Relaxed structures from a DFT study of these cases:
- MoCl5 adsorbed on a full inhibitor layer of aniline (bound by aniline + OH* → C6H6N* + H2O; 2.3 per nm²) on hydroxylated monoclinic ZrO2(-111), with 4.5 bridging OH per nm²
- the reaction MoCl5 → MoCl4* + Cl* at a full inhibitor layer of aniline (bound by aniline + OH* → C6H6N* + H2O; 2.3 per nm²) on hydroxylated monoclinic ZrO2(-111), with 4.5 bridging OH per nm²
- the reaction [C6H6N]* + MoCl5 → Cl* + [C6H6N]MoCl4* at a full inhibitor layer of aniline (bound by aniline + OH* → C6H6N* + H2O; 2.3 per nm²) on hydroxylated monoclinic ZrO2(-111), with 4.5 bridging OH per nm²
- the reaction O-H* + MoCl5 → O-MoCl4* + HCl at a full inhibitor layer of aniline (bound by aniline + OH* → C6H6N* + H2O; 2.3 per nm²) on hydroxylated monoclinic ZrO2(-111), with 4.5 bridging OH per nm²
- MoCl5 adsorbed on a full inhibitor layer of aniline (bound by aniline + OH* → C6H6N* + H2O; 2.3 per nm²), less one molecule per cell, on hydroxylated monoclinic ZrO2(-111), with 4.5 bridging OH per nm²
- the reaction MoCl5 → MoCl4* + Cl* at a full inhibitor layer of aniline (bound by aniline + OH* → C6H6N* + H2O; 2.3 per nm²), less one molecule per cell, on hydroxylated monoclinic ZrO2(-111), with 4.5 bridging OH per nm²
- the reaction O-H* + MoCl5 → O-MoCl4* + HCl at a full inhibitor layer of aniline (bound by aniline + OH* → C6H6N* + H2O; 2.3 per nm²), less one molecule per cell, on hydroxylated monoclinic ZrO2(-111), with 4.5 bridging OH per nm²
- the reaction [C6H6N]* + MoCl5 → Cl* + [C6H6N]MoCl4 at a full inhibitor layer of aniline (bound by aniline + OH* → C6H6N* + H2O; 2.3 per nm²), less one molecule per cell, on hydroxylated monoclinic ZrO2(-111), with 4.5 bridging OH per nm²

They can include metastable forms and reference structures, such as a clean host or a free molecule. Learned potentials proposed many of the starting structures, and made any amorphous part.

A slab (C12Cl5H22MoN2O76Zr36, net moment 1 μB), relaxed in r2SCAN+rVV10 with the first 45 atoms held:
154
Lattice="11.9703 0 0 -4.9808 11.1149 0 0 0 27.5" pbc="T T F"
H 0.136 2.003 6.001
H 6.455 5.707 6.001
H 0.808 9.414 6
H 7.439 2.711 6.131
H 1.79 6.416 6.131
H -3.862 10.115 6.135
O -0.314 2.757 6.399
O 6.005 6.461 6.4
O 0.357 10.167 6.4
O 7.946 3.331 6.665
O 2.297 7.037 6.664
O -3.355 10.739 6.665
O 10.665 0.424 7.316
O 5.014 4.129 7.315
O -0.636 7.834 7.316
O 4.149 0.677 7.63
O 8.146 0.699 7.563
Zr 9.684 2.355 7.648
O -1.501 4.382 7.631
O 2.496 4.404 7.561
Zr 4.033 6.059 7.648
O -3.155 8.109 7.562
O 4.819 8.087 7.63
Zr -1.617 9.764 7.647
Zr 3.741 2.632 8.046
Zr -1.91 6.337 8.046
Zr 4.411 10.042 8.046
Zr 6.226 0.108 8.101
Zr 0.575 3.813 8.1
Zr 6.894 7.518 8.101
O 1.751 2.014 8.175
O 8.07 5.719 8.178
O 2.42 9.424 8.178
Zr 0.501 0.4 8.405
Zr 6.821 4.106 8.405
Zr 1.17 7.811 8.405
O 5.89 2.14 8.743
O 0.24 5.845 8.743
O 6.559 9.55 8.743
O -0.659 2.231 9.026
O 5.661 5.936 9.027
O 0.01 9.641 9.027
O 8.57 3.07 9.241
O 2.919 6.775 9.241
O -2.731 10.48 9.241
O 3.792 3.011 9.991
O -1.848 6.73 9.986
O 4.464 10.415 9.99
O 6.68 0.186 10.312
O 1.03 3.879 10.308
O 7.344 7.603 10.316
O 0.252 0.314 10.539
O 6.565 4.022 10.542
O 0.916 7.726 10.542
Zr 5.545 2.037 10.859
Zr -0.097 5.742 10.871
Zr 6.213 9.447 10.875
O -1.4 4.176 11.041
O 4.245 0.47 11.051
Zr -0.259 2.321 11.123
O 4.916 7.878 11.08
Zr 0.412 9.736 11.129
Zr 8.622 3.556 11.246
Zr 6.053 6.042 11.164
Zr 2.966 7.236 11.28
Zr -2.68 10.951 11.27
O 9.744 1.745 11.401
O 4.095 5.433 11.412
O -1.549 9.149 11.42
Zr 8.45 0.158 11.588
Zr 2.779 3.863 11.597
Zr -2.859 7.572 11.582
O 1.806 1.853 11.902
O 8.126 5.584 11.863
O 2.469 9.267 11.895
O 7.302 1.988 12.08
O 1.653 5.68 12.068
O -4.003 9.392 12.101
O 4.55 2.948 12.461
O -1.111 6.639 12.468
O 5.234 10.396 12.457
O -0.188 2.787 13.128
O 0.458 10.219 13.141
O 6.109 6.456 13.19
O 8.938 3.649 13.418
O 3.289 7.312 13.487
O -2.383 11.021 13.468
O 8.1 0.059 13.698
O 2.465 3.741 13.726
O -3.164 7.47 13.704
Zr 7.862 5.464 14.014
Zr 2.188 9.158 14.037
Zr 1.528 1.752 14.057
Zr 7.692 2.068 14.276
O 6.577 3.868 14.334
O 0.866 7.609 14.271
Zr -3.646 9.441 14.35
O 0.256 0.175 14.404
Zr 4.54 3.291 14.442
Zr 2.069 5.764 14.387
O 0.097 5.168 14.536
Zr -1.101 7.02 14.465
O 6.362 8.889 14.518
Zr 5.188 10.723 14.478
O 5.728 1.472 14.56
Zr -1.249 3.586 14.609
Zr -0.589 10.978 14.649
Zr 5.065 7.289 14.768
O 9.69 1.703 14.909
O 4.13 5.3 14.97
O -1.613 9.094 15.04
O -2.34 5.403 15.139
O 3.942 9.154 15.079
O 3.293 1.685 15.151
O 6.847 6.304 15.639
O 0.342 2.627 15.714
O 1.066 10.068 15.7
H 0.079 1.921 16.327
N 2.13 6.333 16.47
H 7.163 6.541 16.517
H 0.976 9.483 16.469
N 7.528 2.066 16.625
H 5.985 4.228 16.622
H -0.435 5.799 16.615
O -3.896 9.21 16.561
H 3.056 6.417 16.876
H -2.999 9.327 16.918
H 8.099 1.293 16.976
Cl 10.634 0.003 17.101
C -0.161 6.716 17.121
C 5.599 3.384 17.187
C 1.211 7.021 17.226
C 6.43 2.232 17.368
Cl 5.073 7.693 17.425
H 3.747 4.328 17.666
C 4.371 3.452 17.805
H -2.157 7.115 17.762
C -1.119 7.413 17.844
C 1.574 8.045 18.128
Mo 6.848 9.279 18.25
C 5.999 1.225 18.28
H 2.622 8.286 18.262
H 6.644 0.367 18.44
C 3.919 2.394 18.611
C -0.755 8.438 18.707
C 4.75 1.296 18.857
C 0.603 8.721 18.855
Cl -3.49 10.815 19.01
H 2.933 2.431 19.056
Cl 7.821 7.42 19.2
H -1.504 8.962 19.285
H 4.396 0.492 19.491
H 0.919 9.475 19.57
Cl 5.467 9.747 20.023

A slab (C12H22N2O76Zr36), relaxed in r2SCAN+rVV10 with the first 45 atoms held:
148
Lattice="11.9703 0 0 -4.9808 11.1149 0 0 0 27.5" pbc="T T F"
H 0.136 2.003 6.001
H 6.455 5.707 6.001
H 0.808 9.414 6
H 7.439 2.711 6.131
H 1.79 6.416 6.131
H -3.862 10.115 6.135
O -0.314 2.757 6.399
O 6.005 6.461 6.4
O 0.357 10.167 6.4
O 7.946 3.331 6.665
O 2.297 7.037 6.664
O -3.355 10.739 6.665
O 10.665 0.424 7.316
O 5.014 4.129 7.315
O -0.636 7.834 7.316
O 4.149 0.677 7.63
O 8.146 0.699 7.563
Zr 9.684 2.355 7.648
O -1.501 4.382 7.631
O 2.496 4.404 7.561
Zr 4.033 6.059 7.648
O -3.155 8.109 7.562
O 4.819 8.087 7.63
Zr -1.617 9.764 7.647
Zr 3.741 2.632 8.046
Zr -1.91 6.337 8.046
Zr 4.411 10.042 8.046
Zr 6.226 0.108 8.101
Zr 0.575 3.813 8.1
Zr 6.894 7.518 8.101
O 1.751 2.014 8.175
O 8.07 5.719 8.178
O 2.42 9.424 8.178
Zr 0.501 0.4 8.405
Zr 6.821 4.106 8.405
Zr 1.17 7.811 8.405
O 5.89 2.14 8.743
O 0.24 5.845 8.743
O 6.559 9.55 8.743
O -0.659 2.231 9.026
O 5.661 5.936 9.027
O 0.01 9.641 9.027
O 8.57 3.07 9.241
O 2.919 6.775 9.241
O -2.731 10.48 9.241
O 3.788 3.015 9.994
O -1.853 6.716 9.99
O 4.463 10.424 9.988
O 6.673 0.181 10.305
O 1.03 3.88 10.316
O 7.347 7.585 10.304
O 0.253 0.32 10.536
O 6.567 4.024 10.537
O 0.92 7.725 10.542
Zr 5.538 2.039 10.873
Zr -0.097 5.737 10.87
Zr 6.224 9.44 10.856
O 4.244 0.466 11.068
Zr -0.258 2.325 11.13
O -1.397 4.172 11.073
Zr 6.061 6.025 11.132
O 4.92 7.884 11.075
Zr 0.412 9.735 11.131
Zr 8.615 3.542 11.266
Zr 2.967 7.244 11.268
Zr -2.684 10.943 11.274
O 9.745 1.745 11.401
O 4.097 5.442 11.411
O -1.547 9.143 11.422
Zr 8.426 0.177 11.579
Zr 2.79 3.862 11.611
Zr -2.863 7.569 11.588
O 1.801 1.853 11.918
O 8.129 5.563 11.903
O 2.482 9.277 11.891
O 7.299 1.989 12.059
O 1.656 5.682 12.081
O -4.003 9.389 12.064
O 5.251 10.427 12.439
O 4.543 2.959 12.47
O -1.1 6.649 12.462
O 6.114 6.47 13.139
O 0.488 10.217 13.136
O -0.208 2.743 13.16
O 8.943 3.61 13.474
O 3.28 7.344 13.463
O -2.4 11.016 13.479
O 8.13 0.058 13.701
O 2.464 3.746 13.75
O -3.169 7.46 13.702
Zr 2.205 9.173 14.043
Zr 1.536 1.743 14.068
Zr 7.848 5.465 14.058
O 6.556 3.914 14.314
O 0.887 7.61 14.28
Zr 7.703 2.062 14.382
Zr 2.055 5.771 14.384
Zr -1.098 7.023 14.447
O 6.355 8.894 14.423
Zr -3.609 9.424 14.41
Zr 5.222 10.704 14.404
O 5.723 1.482 14.502
Zr 4.543 3.298 14.482
O 0.268 0.174 14.583
Zr -1.254 3.567 14.643
O 0.093 5.163 14.555
Zr 5.074 7.284 14.627
Zr -0.569 10.992 14.637
O 9.77 1.623 15.01
O 4.12 5.358 14.956
O -1.514 9.073 14.978
O 3.296 1.675 15.145
O -2.345 5.417 15.147
O 3.981 9.141 15.164
O 0.39 2.679 15.748
O 6.761 6.454 15.707
O 1.098 10.081 15.682
H 7.287 7.17 16.129
H 0.149 1.954 16.335
O -3.833 8.878 16.37
N 7.548 2.269 16.527
N 2.101 6.341 16.496
H 0.977 9.504 16.452
H 5.874 4.343 16.614
H -0.464 5.759 16.686
H -2.996 8.85 16.847
H 3.032 6.445 16.885
H 8.17 1.588 16.953
C 5.488 3.438 17.073
C 6.344 2.317 17.195
C -0.193 6.673 17.196
C 1.178 7.015 17.254
H 3.594 4.325 17.562
C 4.228 3.451 17.678
H -2.184 7.027 17.886
C -1.151 7.361 17.934
C 5.88 1.243 17.983
H 6.517 0.373 18.095
C 1.528 8.074 18.122
H 2.574 8.352 18.212
C 3.779 2.367 18.416
C 4.627 1.272 18.575
C -0.791 8.425 18.75
H 2.795 2.376 18.867
C 0.562 8.755 18.85
H 4.301 0.421 19.163
H -1.534 8.958 19.33
H 0.871 9.556 19.512

A slab (C12H22N2O76Zr36), relaxed in r2SCAN+rVV10 with the first 45 atoms held:
148
Lattice="11.9703 0 0 -4.9808 11.1149 0 0 0 27.5" pbc="T T F"
H 0.136 2.003 6.001
H 6.455 5.707 6.001
H 0.808 9.414 6
H 7.439 2.711 6.131
H 1.79 6.416 6.131
H -3.862 10.115 6.135
O -0.314 2.757 6.399
O 6.005 6.461 6.4
O 0.357 10.167 6.4
O 7.946 3.331 6.665
O 2.297 7.037 6.664
O -3.355 10.739 6.665
O 10.665 0.424 7.316
O 5.014 4.129 7.315
O -0.636 7.834 7.316
O 4.149 0.677 7.63
O 8.146 0.699 7.563
Zr 9.684 2.355 7.648
O -1.501 4.382 7.631
O 2.496 4.404 7.561
Zr 4.033 6.059 7.648
O -3.155 8.109 7.562
O 4.819 8.087 7.63
Zr -1.617 9.764 7.647
Zr 3.741 2.632 8.046
Zr -1.91 6.337 8.046
Zr 4.411 10.042 8.046
Zr 6.226 0.108 8.101
Zr 0.575 3.813 8.1
Zr 6.894 7.518 8.101
O 1.751 2.014 8.175
O 8.07 5.719 8.178
O 2.42 9.424 8.178
Zr 0.501 0.4 8.405
Zr 6.821 4.106 8.405
Zr 1.17 7.811 8.405
O 5.89 2.14 8.743
O 0.24 5.845 8.743
O 6.559 9.55 8.743
O -0.659 2.231 9.026
O 5.661 5.936 9.027
O 0.01 9.641 9.027
O 8.57 3.07 9.241
O 2.919 6.775 9.241
O -2.731 10.48 9.241
O 3.798 3.035 9.987
O -1.856 6.728 9.992
O 4.471 10.442 9.984
O 6.678 0.181 10.305
O 1.029 3.888 10.306
O 7.353 7.591 10.309
O 0.249 0.318 10.541
O 6.571 4.029 10.539
O 0.915 7.729 10.541
Zr 5.547 2.039 10.864
Zr -0.102 5.739 10.864
Zr 6.224 9.437 10.854
O 4.244 0.471 11.033
O -1.407 4.17 11.042
O 4.912 7.876 11.02
Zr -0.256 2.327 11.131
Zr 6.058 6.036 11.132
Zr 0.405 9.74 11.133
Zr 8.617 3.54 11.269
Zr 2.965 7.251 11.269
Zr -2.684 10.959 11.263
O 9.761 1.73 11.444
O 4.11 5.449 11.443
O -1.549 9.148 11.43
Zr 8.423 0.167 11.579
Zr 2.782 3.874 11.595
Zr -2.866 7.576 11.602
O 1.812 1.873 11.892
O 8.123 5.567 11.906
O 2.467 9.279 11.893
O 7.302 1.989 12.062
O 1.653 5.692 12.07
O -4 9.397 12.076
O 5.185 10.3 12.448
O 4.542 2.944 12.456
O -1.112 6.634 12.466
O -0.156 2.86 13.13
O 6.162 6.602 13.134
O 0.49 10.256 13.139
O -2.336 11.058 13.438
O 8.956 3.62 13.468
O 3.3 7.353 13.46
O 8.135 0.074 13.708
O 2.484 3.776 13.728
O -3.174 7.484 13.732
Zr 1.563 1.767 14.049
Zr 7.875 5.483 14.05
Zr 2.21 9.187 14.044
O 0.201 0.239 14.146
O 6.555 3.928 14.259
O 0.903 7.618 14.274
Zr 7.708 2.072 14.391
Zr 4.566 3.336 14.434
Zr 2.068 5.787 14.389
Zr -1.089 7.025 14.444
Zr -3.581 9.525 14.371
Zr 5.228 10.728 14.393
O 5.757 1.492 14.569
Zr -1.229 3.575 14.623
O 0.112 5.176 14.598
Zr 5.09 7.309 14.638
Zr -0.583 10.995 14.644
O 6.433 8.954 14.7
O -1.505 9.035 14.933
O 9.791 1.629 15
O 4.138 5.383 14.951
O 3.34 1.735 15.128
O 3.979 9.135 15.146
O -2.335 5.411 15.156
O 0.403 2.624 15.72
O 6.747 6.387 15.692
O 1.088 10.097 15.69
O -3.38 10.469 16.186
H 0.224 1.898 16.329
N 7.747 2.625 16.499
H 6.643 5.796 16.452
N 2.107 6.312 16.509
H 1.012 9.525 16.468
H 5.138 2.22 16.679
H -0.489 5.854 16.701
H -2.758 10.066 16.801
H 8.68 2.659 16.894
H 3.042 6.363 16.903
C 5.472 3.125 17.172
C 6.865 3.365 17.245
C -0.175 6.769 17.187
C 1.213 7.042 17.249
H 3.497 3.698 17.766
H -2.16 7.295 17.784
C 4.556 3.919 17.854
C -1.106 7.552 17.86
C 7.281 4.413 18.097
C 1.606 8.115 18.081
H 8.343 4.619 18.192
H 2.662 8.353 18.164
C 4.986 4.978 18.645
C -0.701 8.636 18.63
C 6.358 5.195 18.778
C 0.667 8.889 18.751
H 4.274 5.596 19.178
H -1.423 9.25 19.154
H 6.717 5.999 19.411
H 1.007 9.717 19.362

A slab (C12Cl5H22MoN2O76Zr36, net moment 1 μB), relaxed in r2SCAN+rVV10 with the first 45 atoms held:
154
Lattice="11.9703 0 0 -4.9808 11.1149 0 0 0 27.5" pbc="T T F"
H 0.136 2.003 6.001
H 6.455 5.707 6.001
H 0.808 9.414 6
H 7.439 2.711 6.131
H 1.79 6.416 6.131
H -3.862 10.115 6.135
O -0.314 2.757 6.399
O 6.005 6.461 6.4
O 0.357 10.167 6.4
O 7.946 3.331 6.665
O 2.297 7.037 6.664
O -3.355 10.739 6.665
O 10.665 0.424 7.316
O 5.014 4.129 7.315
O -0.636 7.834 7.316
O 4.149 0.677 7.63
O 8.146 0.699 7.563
Zr 9.684 2.355 7.648
O -1.501 4.382 7.631
O 2.496 4.404 7.561
Zr 4.033 6.059 7.648
O -3.155 8.109 7.562
O 4.819 8.087 7.63
Zr -1.617 9.764 7.647
Zr 3.741 2.632 8.046
Zr -1.91 6.337 8.046
Zr 4.411 10.042 8.046
Zr 6.226 0.108 8.101
Zr 0.575 3.813 8.1
Zr 6.894 7.518 8.101
O 1.751 2.014 8.175
O 8.07 5.719 8.178
O 2.42 9.424 8.178
Zr 0.501 0.4 8.405
Zr 6.821 4.106 8.405
Zr 1.17 7.811 8.405
O 5.89 2.14 8.743
O 0.24 5.845 8.743
O 6.559 9.55 8.743
O -0.659 2.231 9.026
O 5.661 5.936 9.027
O 0.01 9.641 9.027
O 8.57 3.07 9.241
O 2.919 6.775 9.241
O -2.731 10.48 9.241
O 3.796 3.021 9.988
O -1.846 6.734 9.989
O 4.462 10.405 9.995
O 6.684 0.186 10.301
O 1.034 3.9 10.32
O 7.351 7.604 10.334
O 0.252 0.309 10.543
O 6.562 4.025 10.545
O 0.912 7.726 10.542
Zr 5.565 2.035 10.847
Zr -0.116 5.75 10.896
Zr 6.216 9.442 10.858
O 4.24 0.474 11.002
O -1.407 4.166 11.021
Zr -0.264 2.336 11.133
O 4.917 7.878 11.074
Zr 0.407 9.743 11.125
Zr 8.618 3.527 11.245
Zr 6.044 6.051 11.195
Zr 2.963 7.253 11.26
Zr -2.67 10.976 11.256
O 9.752 1.728 11.395
O 4.089 5.44 11.416
O -1.548 9.155 11.444
Zr 8.434 0.167 11.602
Zr 2.777 3.863 11.589
Zr -2.822 7.547 11.603
O 1.789 1.872 11.881
O 8.126 5.563 11.867
O 2.453 9.283 11.881
O 7.301 1.984 12.071
O 1.66 5.7 12.105
O -3.995 9.385 12.118
O 4.552 2.908 12.453
O -1.13 6.596 12.486
O 5.246 10.37 12.462
O -0.18 2.838 13.144
O 0.477 10.321 13.119
O 6.112 6.442 13.24
O 8.958 3.624 13.405
O 3.306 7.368 13.433
O -2.39 11.088 13.419
O 8.096 0.056 13.703
O 2.449 3.749 13.704
O -3.195 7.427 13.739
Zr 7.891 5.417 13.956
Zr 2.151 9.202 14.026
Zr 1.523 1.773 14.051
O 0.865 7.615 14.156
Zr -3.633 9.437 14.228
Zr 2.046 5.792 14.319
Zr 7.749 2.072 14.395
Zr 4.58 3.278 14.403
O 6.597 3.892 14.382
Zr 5.214 10.686 14.447
O 0.295 0.128 14.485
Zr -1.106 7.035 14.601
O 6.364 8.816 14.624
Zr -0.601 11.012 14.644
O 5.789 1.483 14.731
Zr -1.261 3.585 14.667
O 0.141 5.192 14.68
O 9.846 1.59 14.773
O 4.199 5.243 14.805
Zr 4.879 7.285 14.789
O -1.654 9.163 14.888
O 3.301 1.72 15.127
O -2.354 5.388 15.099
O 3.912 9.186 15.11
O 0.37 2.626 15.718
O 0.937 9.938 15.705
O 6.787 6.216 15.903
N 2.887 6.893 16.164
H 0.574 9.206 16.244
H 2.43 4.179 16.279
H 0.199 1.942 16.382
N 8.259 2.745 16.39
H 2.617 7.835 16.437
H 6.544 5.444 16.478
H 7.277 6.832 16.476
O -3.781 8.789 16.534
H 9.129 2.347 16.729
H 5.677 3.009 17.021
Cl -0.575 7.306 17.04
C 2.46 4.711 17.226
Cl 10.734 0.091 17.289
C 2.686 6.091 17.308
C 7.723 3.586 17.358
C 6.333 3.692 17.556
Mo 7.398 9.586 17.804
Cl 5.523 8.133 17.887
Cl 1.898 0.268 17.952
H 9.634 4.341 18.006
C 8.559 4.38 18.161
H 2.029 2.89 18.256
C 2.206 3.953 18.364
C 5.812 4.544 18.531
C 2.626 6.68 18.58
H 4.74 4.593 18.677
H 2.758 7.753 18.665
C 8.035 5.226 19.125
C 6.659 5.316 19.316
C 2.179 4.548 19.616
H 8.709 5.83 19.721
C 2.385 5.922 19.712
Cl -3.948 8.862 19.852
H 6.249 5.985 20.061
H 1.989 3.954 20.501
H 2.346 6.411 20.679

A slab (C12Cl5H22MoN2O76Zr36, net moment 1 μB), relaxed in r2SCAN+rVV10 with the first 45 atoms held:
154
Lattice="11.9703 0 0 -4.9808 11.1149 0 0 0 27.5" pbc="T T F"
H 0.136 2.003 6.001
H 6.455 5.707 6.001
H 0.808 9.414 6
H 7.439 2.711 6.131
H 1.79 6.416 6.131
H -3.862 10.115 6.135
O -0.314 2.757 6.399
O 6.005 6.461 6.4
O 0.357 10.167 6.4
O 7.946 3.331 6.665
O 2.297 7.037 6.664
O -3.355 10.739 6.665
O 10.665 0.424 7.316
O 5.014 4.129 7.315
O -0.636 7.834 7.316
O 4.149 0.677 7.63
O 8.146 0.699 7.563
Zr 9.684 2.355 7.648
O -1.501 4.382 7.631
O 2.496 4.404 7.561
Zr 4.033 6.059 7.648
O -3.155 8.109 7.562
O 4.819 8.087 7.63
Zr -1.617 9.764 7.647
Zr 3.741 2.632 8.046
Zr -1.91 6.337 8.046
Zr 4.411 10.042 8.046
Zr 6.226 0.108 8.101
Zr 0.575 3.813 8.1
Zr 6.894 7.518 8.101
O 1.751 2.014 8.175
O 8.07 5.719 8.178
O 2.42 9.424 8.178
Zr 0.501 0.4 8.405
Zr 6.821 4.106 8.405
Zr 1.17 7.811 8.405
O 5.89 2.14 8.743
O 0.24 5.845 8.743
O 6.559 9.55 8.743
O -0.659 2.231 9.026
O 5.661 5.936 9.027
O 0.01 9.641 9.027
O 8.57 3.07 9.241
O 2.919 6.775 9.241
O -2.731 10.48 9.241
O 3.801 3.016 9.993
O -1.848 6.734 9.989
O 4.462 10.403 9.993
O 6.689 0.196 10.309
O 1.033 3.898 10.325
O 7.352 7.606 10.328
O 0.248 0.311 10.548
O 6.563 4.022 10.546
O 0.908 7.722 10.539
Zr 5.564 2.034 10.848
Zr -0.116 5.75 10.893
Zr 6.221 9.438 10.852
O 4.24 0.477 10.997
O -1.407 4.167 11.023
O 4.916 7.869 11.06
Zr 0.403 9.742 11.12
Zr -0.269 2.34 11.165
Zr 8.625 3.534 11.239
Zr 6.042 6.049 11.179
Zr 2.962 7.246 11.256
Zr -2.677 10.982 11.261
O 9.743 1.723 11.39
O 4.091 5.43 11.413
O -1.549 9.161 11.442
Zr 8.438 0.154 11.6
Zr 2.774 3.857 11.593
Zr -2.824 7.559 11.6
O 1.788 1.875 11.885
O 8.121 5.573 11.86
O 2.447 9.273 11.869
O 7.306 1.994 12.101
O 1.656 5.691 12.102
O -3.998 9.394 12.118
O 4.566 2.898 12.468
O -1.126 6.609 12.481
O 5.225 10.317 12.456
O 0.475 10.328 13.11
O -0.2 2.815 13.18
O 6.115 6.451 13.23
O 8.959 3.659 13.39
O 3.298 7.349 13.417
O -2.384 11.097 13.426
O 8.062 0.028 13.693
O 2.45 3.74 13.705
O -3.199 7.45 13.727
Zr 7.89 5.443 13.947
Zr 2.158 9.193 14.012
Zr 1.495 1.781 14.058
O 0.875 7.605 14.153
Zr -3.628 9.456 14.246
Zr 7.784 2.08 14.327
Zr 2.029 5.769 14.316
O 0.266 0.133 14.411
Zr 4.591 3.265 14.414
O 6.623 3.902 14.442
Zr 5.219 10.657 14.436
O 9.832 1.533 14.607
Zr -1.097 7.048 14.582
Zr -0.587 11.012 14.637
O 0.131 5.195 14.715
O 6.413 8.784 14.713
O 5.835 1.491 14.778
Zr -1.327 3.588 14.759
O 4.21 5.23 14.77
Zr 4.876 7.262 14.753
O -1.643 9.159 14.886
O 3.31 1.708 15.144
O -2.363 5.442 15.077
O 3.917 9.142 15.089
O 0.371 2.624 15.729
O 0.944 9.931 15.698
O 6.723 6.226 15.945
N 8.791 2.985 16.214
N 2.899 6.829 16.17
H 0.58 9.193 16.231
H 2.636 4.101 16.368
H 6.56 5.405 16.471
H 2.563 7.746 16.454
H 0.369 2.164 16.579
H 9.233 2.17 16.639
H 7.106 6.853 16.585
O -3.71 9.681 16.612
Cl -0.528 7.339 17.037
H 6.282 2.901 17.143
Cl 10.357 0.036 17.23
C 8.239 3.785 17.255
C 2.783 4.637 17.3
C 2.888 6.036 17.338
C 6.893 3.659 17.628
H -1.902 4.851 17.651
C 9.03 4.718 17.932
Mo 7.322 9.982 17.982
Cl 5.832 8.179 18.109
H 2.717 2.807 18.396
C 2.781 3.885 18.468
C 2.934 6.643 18.602
Cl 0.969 0.964 18.733
C 6.36 4.441 18.654
H 2.971 7.725 18.658
H 5.318 4.329 18.93
C 8.5 5.494 18.954
C 7.164 5.361 19.317
H 9.135 6.214 19.455
C 2.851 4.501 19.71
C 2.913 5.89 19.765
Cl -3.555 9.091 19.778
H 6.749 5.976 20.105
H 2.843 3.91 20.617
H 2.943 6.396 20.723

A slab (C12Cl5H22MoN2O76Zr36, net moment 1 μB), relaxed in r2SCAN+rVV10 with the first 45 atoms held:
154
Lattice="11.9703 0 0 -4.9808 11.1149 0 0 0 27.5" pbc="T T F"
H 0.136 2.003 6.001
H 6.455 5.707 6.001
H 0.808 9.414 6
H 7.439 2.711 6.131
H 1.79 6.416 6.131
H -3.862 10.115 6.135
O -0.314 2.757 6.399
O 6.005 6.461 6.4
O 0.357 10.167 6.4
O 7.946 3.331 6.665
O 2.297 7.037 6.664
O -3.355 10.739 6.665
O 10.665 0.424 7.316
O 5.014 4.129 7.315
O -0.636 7.834 7.316
O 4.149 0.677 7.63
O 8.146 0.699 7.563
Zr 9.684 2.355 7.648
O -1.501 4.382 7.631
O 2.496 4.404 7.561
Zr 4.033 6.059 7.648
O -3.155 8.109 7.562
O 4.819 8.087 7.63
Zr -1.617 9.764 7.647
Zr 3.741 2.632 8.046
Zr -1.91 6.337 8.046
Zr 4.411 10.042 8.046
Zr 6.226 0.108 8.101
Zr 0.575 3.813 8.1
Zr 6.894 7.518 8.101
O 1.751 2.014 8.175
O 8.07 5.719 8.178
O 2.42 9.424 8.178
Zr 0.501 0.4 8.405
Zr 6.821 4.106 8.405
Zr 1.17 7.811 8.405
O 5.89 2.14 8.743
O 0.24 5.845 8.743
O 6.559 9.55 8.743
O -0.659 2.231 9.026
O 5.661 5.936 9.027
O 0.01 9.641 9.027
O 8.57 3.07 9.241
O 2.919 6.775 9.241
O -2.731 10.48 9.241
O 3.792 3.019 9.986
O -1.851 6.721 9.985
O 4.469 10.422 9.995
O 6.677 0.179 10.314
O 1.029 3.881 10.303
O 7.349 7.61 10.317
O 0.256 0.312 10.541
O 6.56 4.023 10.537
O 0.914 7.728 10.543
Zr 5.551 2.042 10.866
Zr -0.094 5.733 10.863
Zr 6.205 9.45 10.868
O 4.247 0.466 11.046
O -1.402 4.172 11.049
Zr -0.261 2.324 11.125
Zr 6.052 6.038 11.147
O 4.912 7.883 11.051
Zr 0.41 9.739 11.148
Zr 8.614 3.543 11.26
Zr 2.963 7.245 11.273
Zr -2.667 10.963 11.26
O 9.753 1.738 11.408
O 4.103 5.441 11.425
O -1.561 9.146 11.422
Zr 8.439 0.168 11.6
Zr 2.784 3.866 11.592
Zr -2.862 7.555 11.573
O 1.803 1.86 11.898
O 8.112 5.57 11.872
O 2.474 9.274 11.887
O 7.306 1.984 12.059
O 1.651 5.685 12.063
O -3.999 9.4 12.122
O 4.53 2.938 12.452
O -1.116 6.632 12.454
O 5.254 10.382 12.474
O -0.182 2.792 13.134
O 6.126 6.544 13.161
O 0.451 10.194 13.166
O 8.939 3.637 13.438
O 3.289 7.321 13.465
O -2.365 11.048 13.468
O 8.12 0.054 13.705
O 2.466 3.774 13.718
O -3.19 7.442 13.686
Zr 7.855 5.45 14.034
Zr 2.2 9.158 14.031
Zr 1.534 1.772 14.054
O 6.53 3.891 14.21
O 0.871 7.595 14.26
Zr -3.603 9.447 14.259
Zr 7.691 2.068 14.363
Zr 4.546 3.337 14.44
Zr 2.053 5.777 14.38
Zr -1.109 7.016 14.435
O 0.289 0.174 14.482
Zr 5.208 10.719 14.475
O 5.73 1.461 14.552
Zr -1.259 3.579 14.617
O 0.095 5.166 14.559
O 6.422 8.899 14.608
Zr 5.078 7.284 14.706
Zr -0.584 10.998 14.704
O 9.767 1.656 14.9
O 4.12 5.355 14.967
O -1.636 9.046 14.965
O 3.294 1.743 15.116
O -2.338 5.414 15.139
O 3.973 9.124 15.089
O 0.362 2.655 15.728
O 6.792 6.312 15.661
O 1.123 10.035 15.661
H 0.112 1.947 16.338
N 7.762 2.658 16.446
H 5.176 2.21 16.537
H 6.746 5.859 16.515
N 2.121 6.345 16.493
H 1.177 9.652 16.545
H -0.473 5.898 16.616
O -3.846 9.377 16.702
H 8.669 2.606 16.898
H 3.052 6.363 16.897
C 5.469 3.083 17.104
C 6.853 3.323 17.239
C -0.157 6.767 17.182
C 1.233 7.019 17.279
Cl 5.47 11.109 17.253
Cl 3.756 0.048 17.414
Cl 5.292 7.953 17.719
H 3.471 3.507 17.754
C 4.523 3.749 17.878
H -2.128 7.183 17.899
H -0.987 9.925 17.904
C -1.076 7.44 17.971
Mo 7.064 9.503 18.003
C 7.237 4.263 18.218
C 1.642 7.993 18.225
H 2.699 8.205 18.331
H 8.294 4.463 18.373
C 4.922 4.687 18.815
C -0.66 8.414 18.88
C 6.288 4.916 18.989
C 0.718 8.657 19.009
Cl 0.806 0.106 19.347
H 4.196 5.215 19.42
Cl 7.845 8.06 19.63
H -1.369 8.855 19.572
H 6.618 5.632 19.731
H 1.065 9.389 19.729
